Relaxed structures from a DFT study of these cases:
- (1,3-cyclohexadiene)(p-cymene)ruthenium adsorbed on a full inhibitor layer of butanethiol (bound by BuSH → C4H9S* + ½ H2; 5.7 per nm²) on bare Ru(0001)
- the reaction Ru(cymene)(chd) → C16H21Ru* + H* (by C-H scission; Ru(cymene)(chd) = (1,3-cyclohexadiene)(p-cymene)ruthenium) at a full inhibitor layer of butanethiol (bound by BuSH → C4H9S* + ½ H2; 5.7 per nm²) on bare Ru(0001)
- the reaction [C4H9S]* + Ru(cymene)(chd) → [C4H9S]Ru(cymene)* + chd (Ru(cymene)(chd) = (1,3-cyclohexadiene)(p-cymene)ruthenium) at a full inhibitor layer of butanethiol (bound by BuSH → C4H9S* + ½ H2; 5.7 per nm²) on bare Ru(0001)
- the reaction Ru(cymene)(chd) → Ru(cymene)* + chd* (Ru(cymene)(chd) = (1,3-cyclohexadiene)(p-cymene)ruthenium) at a full inhibitor layer of butanethiol (bound by BuSH → C4H9S* + ½ H2; 5.7 per nm²) on bare Ru(0001)
- (1,3-cyclohexadiene)(p-cymene)ruthenium adsorbed on a full inhibitor layer of butanethiol (bound by BuSH → C4H9S* + ½ H2; 5.7 per nm²), less one molecule per cell, on bare Ru(0001)
- the reaction Ru(cymene)(chd) → C16H21Ru* + H* (by C-H scission; Ru(cymene)(chd) = (1,3-cyclohexadiene)(p-cymene)ruthenium) at a full inhibitor layer of butanethiol (bound by BuSH → C4H9S* + ½ H2; 5.7 per nm²), less one molecule per cell, on bare Ru(0001)
- the reaction [C4H9S]* + Ru(cymene)(chd) → [C4H9S]Ru(cymene)* + chd (Ru(cymene)(chd) = (1,3-cyclohexadiene)(p-cymene)ruthenium) at a full inhibitor layer of butanethiol (bound by BuSH → C4H9S* + ½ H2; 5.7 per nm²), less one molecule per cell, on bare Ru(0001)
- the reaction Ru(cymene)(chd) → Ru(cymene)* + chd* (Ru(cymene)(chd) = (1,3-cyclohexadiene)(p-cymene)ruthenium) at a full inhibitor layer of butanethiol (bound by BuSH → C4H9S* + ½ H2; 5.7 per nm²), less one molecule per cell, on bare Ru(0001)

They can include metastable forms and reference structures, such as a clean host or a free molecule. Learned potentials proposed many of the starting structures, and made any amorphous part.

A molecule (C16H22Ru), relaxed in r2SCAN+rVV10:
39
C16H22Ru
Ru -0.806 -0.352 0.133
C 2.852 1.219 -2.318
C 1.922 1.282 -1.101
C 2.722 1.423 0.188
C 0.993 0.091 -1.11
C 1.235 -1.079 -0.364
C 0.316 -2.168 -0.401
C -0.834 -2.142 -1.23
C -1.768 -3.311 -1.294
C -1.069 -0.972 -1.997
C -0.187 0.13 -1.917
H 3.495 0.338 -2.258
H 3.49 2.104 -2.362
H 2.286 1.158 -3.249
H 1.286 2.169 -1.204
H 3.471 0.633 0.28
H 3.253 2.375 0.198
H 2.068 1.379 1.061
H 2.086 -1.132 0.302
H 0.488 -3.027 0.236
H -2.791 -2.985 -1.485
H -1.754 -3.873 -0.361
H -1.479 -3.993 -2.099
H -1.959 -0.904 -2.612
H -0.42 1.041 -2.456
C -0.482 0.718 2.987
C -0.812 1.967 2.16
C -1.484 1.57 0.86
C -2.549 0.611 0.873
C -2.272 -0.543 1.661
C -0.98 -0.527 2.28
H -0.925 0.784 3.99
H 0.597 0.63 3.137
H -1.465 2.647 2.724
H 0.095 2.534 1.937
H -1.574 2.372 0.129
H -3.446 0.689 0.268
H -2.946 -1.393 1.686
H -0.654 -1.464 2.728

A slab (C52H103Ru101S9), relaxed in r2SCAN+rVV10 with the first 50 atoms held:
265
Lattice="13.485 0 0 -6.7425 11.6784 0 0 0 32.5" pbc="T T F"
Ru 0 1.557 6
Ru 2.697 1.557 6
Ru 5.394 1.557 6
Ru 8.091 1.557 6
Ru 10.788 1.557 6
Ru -1.349 3.893 6
Ru 1.348 3.893 6
Ru 4.045 3.893 6
Ru 6.742 3.893 6
Ru 9.439 3.893 6
Ru -2.697 6.229 6
Ru 0 6.229 6
Ru 2.697 6.229 6
Ru 5.394 6.229 6
Ru 8.091 6.229 6
Ru -4.046 8.564 6
Ru -1.349 8.564 6
Ru 1.348 8.564 6
Ru 4.045 8.564 6
Ru 6.742 8.564 6
Ru -5.394 10.9 6
Ru -2.697 10.9 6
Ru 0 10.9 6
Ru 2.697 10.9 6
Ru 5.394 10.9 6
Ru 1.348 0.779 8.126
Ru 4.045 0.779 8.126
Ru 6.742 0.779 8.126
Ru 9.439 0.779 8.126
Ru 12.136 0.779 8.126
Ru 0 3.114 8.126
Ru 2.697 3.114 8.126
Ru 5.394 3.114 8.126
Ru 8.091 3.114 8.126
Ru 10.788 3.114 8.126
Ru -1.349 5.45 8.126
Ru 1.348 5.45 8.126
Ru 4.045 5.45 8.126
Ru 6.742 5.45 8.126
Ru 9.439 5.45 8.126
Ru -2.697 7.786 8.126
Ru 0 7.786 8.126
Ru 2.697 7.786 8.126
Ru 5.394 7.786 8.126
Ru 8.091 7.786 8.126
Ru -4.046 10.121 8.126
Ru -1.349 10.121 8.126
Ru 1.348 10.121 8.126
Ru 4.045 10.121 8.126
Ru 6.742 10.121 8.126
Ru 5.388 1.556 10.236
Ru 8.088 1.552 10.239
Ru 10.783 1.559 10.239
Ru -1.358 3.894 10.248
Ru 6.734 3.9 10.245
Ru -2.701 6.234 10.232
Ru -0.009 6.222 10.231
Ru 8.09 6.23 10.244
Ru -4.051 8.57 10.239
Ru -1.347 8.556 10.241
Ru 1.355 8.555 10.248
Ru 4.052 8.564 10.236
Ru -2.709 10.903 10.237
Ru 0.004 10.905 10.243
Ru 2.702 10.9 10.231
Ru 0.01 1.554 10.259
Ru 2.689 1.569 10.251
Ru 1.357 3.883 10.251
Ru 4.041 3.893 10.255
Ru 9.445 3.895 10.251
Ru 2.698 6.231 10.26
Ru 5.4 6.241 10.253
Ru 6.737 8.571 10.27
Ru -5.392 10.904 10.265
Ru 5.398 10.9 10.258
Ru 1.353 0.784 12.344
Ru 4.052 0.773 12.292
Ru 6.772 0.773 12.313
Ru 9.434 0.768 12.292
Ru 12.127 0.78 12.315
Ru -0.007 3.137 12.318
Ru 5.397 3.095 12.313
Ru 10.776 3.112 12.319
Ru 8.071 3.151 12.296
Ru -1.338 5.438 12.305
Ru 4.048 5.423 12.315
Ru 9.413 5.435 12.323
Ru 1.333 5.478 12.296
Ru 6.754 5.464 12.284
Ru -2.679 7.747 12.308
Ru 0.006 7.795 12.315
Ru 2.703 7.771 12.326
Ru 8.087 7.775 12.321
Ru -4.019 10.121 12.327
Ru -1.343 10.117 12.294
Ru 1.342 10.13 12.31
Ru 4.044 10.114 12.315
Ru 2.686 3.146 12.354
Ru 5.427 7.771 12.352
Ru 6.748 10.176 12.351
S 5.366 1.493 14.042
S -4.024 8.493 14.021
S 4.03 8.57 14.029
S 0.008 9.323 14.031
S 10.654 1.562 14.069
S -0.166 4.61 14.123
S 3.602 4.291 14.294
S 8.508 4.403 14.257
S -5.871 11.326 14.322
H 6.246 4.674 15.147
H 7.121 6.216 15.128
H 2.063 5.976 15.215
H -0.11 1.648 15.27
H -2.202 4.229 15.318
H 8.646 1.4 15.357
C 7.206 5.151 15.364
H 3.554 1.752 15.532
C -0.042 0.616 15.619
C 9.692 1.24 15.632
C 2.857 5.342 15.616
H 12.43 0.213 15.695
C 4.537 1.295 15.676
C -1.192 4.47 15.652
H 4.396 0.217 15.8
H 9.848 0.172 15.812
C -4.484 8.251 15.787
H 7.928 8.455 15.811
C 3.876 8.865 15.849
C 0.184 9.069 15.833
H 3.701 5.978 15.905
H -1.633 6.543 15.918
H 1.073 8.446 15.948
H 3.25 9.757 15.93
H 5.806 9.774 15.902
H 9.168 7.187 15.976
H -0.687 8.487 16.14
H -0.785 3.622 16.209
H 3.329 8.014 16.261
H 1.174 10.92 16.257
H -0.571 11.013 16.252
C -1.138 5.739 16.476
H 5.78 8.112 16.452
C 5.232 9.059 16.499
H -3.885 10.18 16.496
H 9.876 3.128 16.612
H 1.442 4.032 16.568
H -0.094 6.044 16.605
C 0.268 10.391 16.568
H 5.324 3.02 16.656
H -2.671 8.929 16.738
H 1.713 0.919 16.823
H 6.344 1.597 16.81
C 5.3 1.935 16.815
C 10.115 2.081 16.813
C 2.403 4.507 16.8
C 7.651 4.917 16.8
C -3.748 9.13 16.776
C 0.706 0.498 16.937
H 11.198 2.024 16.944
H 8.705 5.205 16.898
H 3.116 3.691 16.965
H 7.61 3.844 17.024
H -5.895 11.116 17.178
H 6.891 6.758 17.579
H 5.778 5.416 17.748
H -2.871 5.467 17.731
C -1.785 5.556 17.849
C 6.837 5.693 17.826
H -0.108 2.255 17.88
H 1.673 6.215 17.891
H 8.337 1.695 17.967
C 5.12 9.537 17.95
H 4.441 10.399 17.982
C -0.01 1.185 18.096
C 9.425 1.641 18.102
H 3.578 1.804 18.093
C 2.302 5.336 18.077
C 0.248 10.222 18.085
H 12.455 0.793 18.171
C 4.656 1.615 18.161
H 1.378 8.373 18.158
C -4.285 8.884 18.186
H 8.114 9.036 18.176
H 9.651 0.584 18.296
H -1.456 4.603 18.281
H 3.298 5.726 18.318
H 2.354 9.829 18.337
H 6.091 9.919 18.281
H 4.761 0.544 18.365
H -1.723 7.656 18.38
H -4.135 7.831 18.449
H -0.709 9.781 18.385
H 0.286 11.217 18.545
H 3.75 7.96 18.564
C 1.397 9.372 18.598
C -1.455 6.689 18.81
C 4.65 8.461 18.922
H -0.385 6.713 19.031
H -3.782 10.833 18.986
H 5.112 3.501 19.118
H 9.614 3.547 19.111
H 0.752 4.18 19.06
H 5.42 7.699 19.052
C 7.342 5.478 19.247
C -3.658 9.779 19.245
C 5.242 2.431 19.303
C 9.841 2.494 19.293
C 1.759 4.555 19.264
H 8.378 5.817 19.344
H -2.588 9.586 19.347
C 0.697 0.993 19.43
H 1.728 1.355 19.389
H 6.314 2.243 19.413
H 10.919 2.419 19.467
H 2.393 3.693 19.484
H 7.318 4.422 19.521
H 1.379 9.255 19.681
H -6.01 11.613 19.701
H -1.989 6.588 19.758
H 4.417 8.881 19.902
H 6.745 6.025 19.981
H 0.19 1.533 20.234
H 9.336 2.193 20.213
H 1.71 5.172 20.164
H -4.114 9.618 20.224
H 4.766 2.195 20.257
H 8.203 0.05 20.544
H 10.691 0.061 20.507
H -0.784 11.504 20.62
H -0.508 9.001 20.884
C 2.004 11.193 21.311
C 3.432 11.187 21.285
H 6.039 9.611 21.609
H 6.078 11.371 21.706
C -0.889 11.616 21.702
H -1.959 11.614 21.922
H 6.266 0.907 21.988
C -0.707 9.123 21.952
H 8.316 3.319 22.116
H -1.786 9.045 22.1
H 10.71 2.665 22.216
C 5.692 10.473 22.189
C 4.197 10.501 22.258
C -0.195 10.483 22.444
C 1.314 10.531 22.351
H -0.227 8.297 22.48
C 10.02 2.396 23.015
C 8.785 3.269 23.103
Ru 9.524 0.299 23.229
H 6.13 10.401 23.185
C 3.497 9.878 23.324
H 9.066 4.301 23.358
C 2.081 9.883 23.361
H -0.441 10.57 23.508
H 6.817 2.55 23.691
C 7.805 2.697 24.135
H 4.055 9.391 24.116
C 10.616 1.848 24.196
H 1.566 9.423 24.196
H 11.687 1.766 24.35
C 8.321 1.373 24.667
H 7.663 3.398 24.968
C 9.682 1.274 25.107
H 7.594 0.792 25.233
H 10.003 0.737 25.993

A slab (C52H103Ru101S9), relaxed in r2SCAN+rVV10 with the first 50 atoms held:
265
Lattice="13.485 0 0 -6.7425 11.6784 0 0 0 32.5" pbc="T T F"
Ru 0 1.557 6
Ru 2.697 1.557 6
Ru 5.394 1.557 6
Ru 8.091 1.557 6
Ru 10.788 1.557 6
Ru -1.349 3.893 6
Ru 1.348 3.893 6
Ru 4.045 3.893 6
Ru 6.742 3.893 6
Ru 9.439 3.893 6
Ru -2.697 6.229 6
Ru 0 6.229 6
Ru 2.697 6.229 6
Ru 5.394 6.229 6
Ru 8.091 6.229 6
Ru -4.046 8.564 6
Ru -1.349 8.564 6
Ru 1.348 8.564 6
Ru 4.045 8.564 6
Ru 6.742 8.564 6
Ru -5.394 10.9 6
Ru -2.697 10.9 6
Ru 0 10.9 6
Ru 2.697 10.9 6
Ru 5.394 10.9 6
Ru 1.348 0.779 8.126
Ru 4.045 0.779 8.126
Ru 6.742 0.779 8.126
Ru 9.439 0.779 8.126
Ru 12.136 0.779 8.126
Ru 0 3.114 8.126
Ru 2.697 3.114 8.126
Ru 5.394 3.114 8.126
Ru 8.091 3.114 8.126
Ru 10.788 3.114 8.126
Ru -1.349 5.45 8.126
Ru 1.348 5.45 8.126
Ru 4.045 5.45 8.126
Ru 6.742 5.45 8.126
Ru 9.439 5.45 8.126
Ru -2.697 7.786 8.126
Ru 0 7.786 8.126
Ru 2.697 7.786 8.126
Ru 5.394 7.786 8.126
Ru 8.091 7.786 8.126
Ru -4.046 10.121 8.126
Ru -1.349 10.121 8.126
Ru 1.348 10.121 8.126
Ru 4.045 10.121 8.126
Ru 6.742 10.121 8.126
Ru 5.39 1.558 10.237
Ru 8.091 1.552 10.237
Ru 10.782 1.559 10.237
Ru -1.357 3.893 10.25
Ru 6.732 3.898 10.247
Ru -2.7 6.232 10.238
Ru -0.005 6.224 10.233
Ru 2.697 6.229 10.249
Ru 8.091 6.229 10.244
Ru -4.051 8.568 10.236
Ru -1.348 8.555 10.245
Ru 1.351 8.554 10.246
Ru 4.052 8.565 10.233
Ru -2.709 10.904 10.239
Ru 0.005 10.904 10.242
Ru 2.7 10.902 10.235
Ru 0.011 1.556 10.26
Ru 2.688 1.572 10.253
Ru 1.357 3.887 10.257
Ru 4.038 3.893 10.258
Ru 9.444 3.896 10.252
Ru 5.398 6.24 10.253
Ru 6.737 8.572 10.271
Ru -5.393 10.907 10.263
Ru 5.398 10.901 10.256
Ru 1.354 0.783 12.343
Ru 4.048 0.77 12.292
Ru 6.781 0.767 12.303
Ru 9.431 0.769 12.3
Ru 12.13 0.78 12.314
Ru -0.014 3.136 12.319
Ru 5.399 3.095 12.319
Ru 10.781 3.12 12.317
Ru 8.073 3.151 12.297
Ru -1.33 5.435 12.289
Ru 4.047 5.42 12.313
Ru 9.412 5.434 12.326
Ru 1.302 5.49 12.314
Ru 6.752 5.465 12.283
Ru -2.681 7.747 12.313
Ru 0 7.813 12.319
Ru 2.7 7.768 12.317
Ru 5.425 7.769 12.347
Ru 8.082 7.772 12.319
Ru -4.025 10.12 12.325
Ru -1.352 10.113 12.293
Ru 1.347 10.123 12.313
Ru 4.043 10.114 12.311
Ru 6.745 10.177 12.349
Ru 2.686 3.146 12.361
S 5.406 1.445 14.016
S -4.04 8.498 14.014
S 4.011 8.571 14.015
S 10.683 1.561 14.051
S 0.006 9.342 14.069
S 0.014 4.617 14.175
S 3.69 4.246 14.287
S 8.513 4.401 14.264
S -5.862 11.328 14.317
H -1.59 6.233 15.038
H 7.106 6.212 15.12
H -2.159 4.574 15.239
H 6.27 4.649 15.199
H -0.088 1.666 15.273
H 2.183 5.893 15.291
C -1.297 5.232 15.369
C 7.223 5.155 15.382
H 8.798 1.401 15.5
C 0.018 0.64 15.632
C 3.055 5.332 15.637
C 4.766 1.146 15.708
C 9.867 1.284 15.695
H 3.757 1.568 15.687
H 1.057 8.043 15.748
H 4.688 0.058 15.79
H 12.506 0.217 15.774
H 3.885 6.029 15.795
C -4.468 8.326 15.793
C 0.185 8.699 15.784
C 3.673 8.851 15.798
H 3.018 9.725 15.82
H 10.07 0.233 15.927
H 7.968 8.631 15.857
H 9.092 7.253 15.991
H -0.695 8.077 15.961
H 3.116 7.983 16.154
H 5.532 9.86 16.178
H 5.545 8.146 16.542
H -3.714 10.197 16.513
H 1.095 10.508 16.513
H 5.668 2.844 16.643
H 10.04 3.232 16.553
H -2.54 8.891 16.556
C 4.931 9.051 16.608
H 1.827 1.019 16.726
H 6.636 1.378 16.75
C -3.594 9.131 16.731
C 5.61 1.761 16.802
C 10.357 2.211 16.786
H 11.45 2.214 16.815
H 1.879 3.925 16.752
C 7.702 4.975 16.816
C -0.769 5.238 16.789
H 0.173 5.793 16.825
C 0.327 9.79 16.827
C 0.848 0.557 16.903
C 2.78 4.533 16.896
H 8.734 5.338 16.897
H -0.609 10.357 16.899
H 3.605 3.828 17.064
H 7.741 3.905 17.058
H -0.541 4.213 17.105
H -5.69 11.182 17.133
H -1.957 6.902 17.437
H 6.783 6.762 17.56
H -2.722 5.349 17.685
H 5.819 5.318 17.811
C 6.846 5.706 17.844
C -1.762 5.872 17.758
H 0.027 2.277 17.904
H 1.866 6.18 17.954
C 0.187 1.213 18.112
H 8.709 1.748 18.087
C 9.803 1.788 18.144
C 2.632 5.417 18.131
H 1.615 8.63 18.095
C 4.592 9.35 18.064
H 3.997 10.271 18.111
C 5.006 1.463 18.171
H 3.944 1.736 18.155
C -3.967 8.832 18.182
C 0.686 9.203 18.189
H 5.035 0.383 18.343
H 12.675 0.78 18.261
H 3.57 5.966 18.286
H -5.028 9.053 18.327
H 10.133 0.764 18.36
H -3.857 7.757 18.361
H 3.946 8.55 18.447
H -0.085 8.481 18.482
H 6.517 10.213 18.51
C 5.832 9.477 18.931
H 6.359 8.522 18.983
H 1.616 10.984 19
H 9.9 3.733 19.098
H -2.076 9.407 19.074
H -3.295 10.685 19.079
H 5.621 3.276 19.173
H 1.345 4.071 19.231
C -1.278 5.865 19.201
C -3.143 9.61 19.196
H 1.993 1.517 19.273
C 5.7 2.195 19.309
C 10.231 2.708 19.278
C 7.415 5.594 19.254
H 8.42 6.024 19.299
H -0.317 6.377 19.298
C 0.845 10.26 19.273
C 1.008 1.056 19.384
H 6.763 1.943 19.354
H 11.319 2.722 19.374
C 2.282 4.614 19.375
H -0.084 10.814 19.428
H 1.164 0.002 19.624
H 3.06 3.877 19.591
H 7.492 4.55 19.568
H -1.14 4.844 19.564
H -1.99 6.361 19.865
H 6.802 6.122 19.989
H 5.605 9.777 19.955
H 0.519 1.524 20.242
H 9.815 2.385 20.235
H -3.42 9.344 20.219
H 1.127 9.809 20.228
H 5.257 1.946 20.276
H 2.169 5.252 20.255
H 4.557 6.608 20.348
H 3.743 8.918 20.626
H 7.385 8.283 20.943
H 3.392 10.933 20.898
C 4.204 6.931 21.321
H 5.387 4.527 21.395
C 3.738 8.263 21.483
H 7.071 10.63 21.674
C 3.576 11.16 21.949
H 3.847 3.95 22.031
C 7.24 8.525 21.994
H 9.97 0.501 22.125
H 4.655 11.127 22.122
C 4.696 4.61 22.234
H -4.829 10.136 22.227
C 4.236 6.024 22.412
C 7.581 9.953 22.366
H 7.853 6.479 22.623
H 1.795 10.2 22.642
C 3.343 8.764 22.741
C 7.485 7.457 22.915
Ru 5.395 7.869 22.939
C 2.864 10.196 22.9
H 5.196 4.245 23.132
C 3.792 6.5 23.67
C 3.397 7.847 23.84
C 7.161 10.245 23.811
H 6.477 11.098 23.85
C 7.064 7.733 24.247
C 2.994 10.706 24.334
H 9.426 0.073 24.384
C 6.48 9.031 24.412
H -5.455 10.524 24.421
H 3.826 5.844 24.532
H 4.033 10.639 24.666
H 3.157 8.19 24.837
H 7.096 6.979 25.026
H 2.371 10.148 25.033
H 5.986 9.209 25.366

A slab (C48H94Ru101S8), relaxed in r2SCAN+rVV10 with the first 50 atoms held:
251
Lattice="13.485 0 0 -6.7425 11.6784 0 0 0 32.5" pbc="T T F"
Ru 0 1.557 6
Ru 2.697 1.557 6
Ru 5.394 1.557 6
Ru 8.091 1.557 6
Ru 10.788 1.557 6
Ru -1.349 3.893 6
Ru 1.348 3.893 6
Ru 4.045 3.893 6
Ru 6.742 3.893 6
Ru 9.439 3.893 6
Ru -2.697 6.229 6
Ru 0 6.229 6
Ru 2.697 6.229 6
Ru 5.394 6.229 6
Ru 8.091 6.229 6
Ru -4.046 8.564 6
Ru -1.349 8.564 6
Ru 1.348 8.564 6
Ru 4.045 8.564 6
Ru 6.742 8.564 6
Ru -5.394 10.9 6
Ru -2.697 10.9 6
Ru 0 10.9 6
Ru 2.697 10.9 6
Ru 5.394 10.9 6
Ru 1.348 0.779 8.126
Ru 4.045 0.779 8.126
Ru 6.742 0.779 8.126
Ru 9.439 0.779 8.126
Ru 12.136 0.779 8.126
Ru 0 3.114 8.126
Ru 2.697 3.114 8.126
Ru 5.394 3.114 8.126
Ru 8.091 3.114 8.126
Ru 10.788 3.114 8.126
Ru -1.349 5.45 8.126
Ru 1.348 5.45 8.126
Ru 4.045 5.45 8.126
Ru 6.742 5.45 8.126
Ru 9.439 5.45 8.126
Ru -2.697 7.786 8.126
Ru 0 7.786 8.126
Ru 2.697 7.786 8.126
Ru 5.394 7.786 8.126
Ru 8.091 7.786 8.126
Ru -4.046 10.121 8.126
Ru -1.349 10.121 8.126
Ru 1.348 10.121 8.126
Ru 4.045 10.121 8.126
Ru 6.742 10.121 8.126
Ru 5.388 1.558 10.238
Ru 8.093 1.553 10.246
Ru 10.788 1.559 10.234
Ru -1.358 3.89 10.243
Ru 6.738 3.9 10.248
Ru -2.707 6.241 10.229
Ru -0.005 6.225 10.232
Ru -4.047 8.569 10.235
Ru 4.053 8.563 10.234
Ru -2.7 10.906 10.235
Ru 0.004 10.906 10.249
Ru 2.704 10.905 10.237
Ru 0.006 1.545 10.258
Ru 2.685 1.561 10.257
Ru 1.359 3.884 10.254
Ru 4.042 3.89 10.258
Ru 9.445 3.895 10.254
Ru 2.697 6.229 10.264
Ru 5.399 6.235 10.252
Ru 8.093 6.231 10.252
Ru -1.355 8.558 10.256
Ru 1.355 8.556 10.252
Ru 6.743 8.565 10.26
Ru -5.388 10.907 10.251
Ru 5.395 10.901 10.263
Ru 1.351 0.776 12.301
Ru 4.03 0.768 12.316
Ru 6.782 0.779 12.318
Ru 9.456 0.768 12.309
Ru 0.009 3.116 12.317
Ru 5.408 3.102 12.318
Ru 10.788 3.099 12.326
Ru 8.086 3.158 12.31
Ru -1.353 5.447 12.289
Ru 4.04 5.42 12.326
Ru 9.426 5.425 12.32
Ru 1.324 5.471 12.307
Ru 6.743 5.465 12.282
Ru -2.694 7.763 12.325
Ru 0.003 7.799 12.323
Ru 2.7 7.77 12.326
Ru 5.43 7.767 12.341
Ru 8.07 7.789 12.334
Ru -4.039 10.132 12.306
Ru -1.34 10.116 12.307
Ru 1.345 10.134 12.317
Ru 4.048 10.12 12.317
Ru 6.762 10.16 12.287
Ru 12.182 0.747 12.352
Ru 2.697 3.138 12.366
S 5.372 1.507 14.036
S 4.06 8.564 14.012
S 10.738 1.543 14.085
S -0.177 4.627 14.063
S -4.08 8.608 14.06
S 0.011 9.328 14.051
S 3.553 4.295 14.32
S 8.637 4.375 14.273
H 7.007 6.168 14.754
H -4.307 11.377 14.857
H -5.882 10.657 15.012
H 2.274 6.165 15.231
C 7.339 5.256 15.267
H 8.742 1.515 15.382
H -2.006 4.05 15.425
H 6.484 4.582 15.358
H 5.106 10.687 15.523
C -4.929 10.785 15.543
C 9.766 1.238 15.648
H 3.676 1.85 15.641
C 2.553 5.176 15.605
C 4.666 1.399 15.739
H 1.451 1.781 15.746
C -1.044 4.498 15.676
H 1.643 4.593 15.749
H -1.81 6.493 15.696
C -4.281 9.432 15.727
H 9.811 0.155 15.776
C 4.042 8.858 15.831
H 4.546 0.329 15.931
C 0.059 9.138 15.883
H -0.105 1.042 16.045
H 3.035 9.231 16.042
H 0.81 8.368 16.082
H -3.268 9.51 16.138
H -0.257 11.232 16.097
H -0.922 8.742 16.158
H 6.092 9.389 16.174
C 5.105 9.861 16.245
H -0.468 3.798 16.29
C -1.208 5.845 16.346
H 4.166 7.882 16.305
H -4.87 8.753 16.351
H 1.39 10.744 16.378
C 0.88 1.216 16.491
H -0.228 6.324 16.456
H 8.816 6.258 16.453
H 10.263 3.062 16.639
H 5.565 3.154 16.565
C 7.961 5.588 16.613
C 0.351 10.459 16.569
H 4.291 5.757 16.729
H 6.507 1.691 16.813
C 5.486 2.089 16.806
C -5.171 11.574 16.818
C 10.257 1.993 16.865
C 3.34 5.241 16.899
H 11.289 1.709 17.104
H 8.37 4.667 17.051
H 3.598 4.225 17.217
H 6.547 7.119 17.158
H 2.521 0.084 17.334
H 0.76 1.844 17.376
H -5.781 10.979 17.508
H -2.844 5.226 17.593
C 6.984 6.214 17.599
C -1.864 5.697 17.716
H 2.403 6.984 17.736
C 4.872 10.398 17.657
H 3.87 10.839 17.701
H 8.337 2.079 17.809
H 6.153 5.521 17.759
H 5.566 11.224 17.841
H -2.639 7.718 17.87
C 2.565 5.936 18.015
C 9.352 1.765 18.074
H 1.568 5.484 18.095
C 0.086 10.431 18.074
C 4.848 1.91 18.182
H 3.813 2.274 18.153
H 9.29 0.695 18.304
H -1.266 5.009 18.326
H -0.952 10.122 18.251
H 4.78 0.842 18.405
C -2.023 7.022 18.448
H 0.954 8.485 18.529
H 0.171 11.452 18.46
H -1.054 7.499 18.615
H 4.29 8.544 18.636
H 6.014 8.903 18.726
H 2.073 9.832 18.702
H 8.444 7.275 18.802
C 5.018 9.351 18.751
C 7.645 6.54 18.931
C 1.034 9.525 18.85
H 9.836 3.605 19.114
H 5.711 3.686 19.085
H -0.376 2.526 19.278
C 9.813 2.53 19.308
C 5.612 2.617 19.293
H 4.303 6.226 19.283
H 0.555 0.241 19.385
H 6.62 2.208 19.399
H 8.091 5.642 19.37
C 3.278 5.854 19.36
H -2.502 6.888 19.422
H -3.187 10.916 19.381
H 10.819 2.226 19.61
H 3.326 4.82 19.711
H 6.933 6.945 19.653
H -5.413 9.832 19.654
H 4.876 9.789 19.741
H 0.829 9.557 19.922
C 0.366 2.289 20.033
C 0.908 0.979 20.092
H 2.77 6.446 20.126
H 9.15 2.355 20.158
H 5.104 2.512 20.255
H 0.607 5.289 20.284
C -3.006 10.801 20.453
H -2.531 9.829 20.61
H -0.961 4.569 20.658
C -5.276 9.79 20.738
H -2.307 11.581 20.762
H 11.128 0.284 20.957
C 0.702 3.265 21.012
C 0.08 4.629 20.98
H -4.861 8.807 20.97
C 1.816 0.595 21.11
H 7.228 9.878 21.209
C -4.333 10.887 21.215
C 11.605 0.353 21.934
Ru -0.013 1.437 22.046
C 1.675 2.918 21.987
H 0.107 5.091 21.967
C 2.186 1.604 22.052
H 5.138 9.904 22.088
H 10.813 2.414 22.282
H -4.127 10.722 22.279
C 11.435 1.596 22.631
H 1.954 3.641 22.745
C 4.867 10.742 22.737
H 2.846 1.335 22.869
H 3.851 10.528 23.096
C 12.262 1.719 23.783
H 6.692 10.177 23.769
C 5.848 10.859 23.909
C 13.124 0.596 24.007
H -1.175 2.64 24.354
H 0.417 0.736 24.755
H 5.369 10.565 24.853
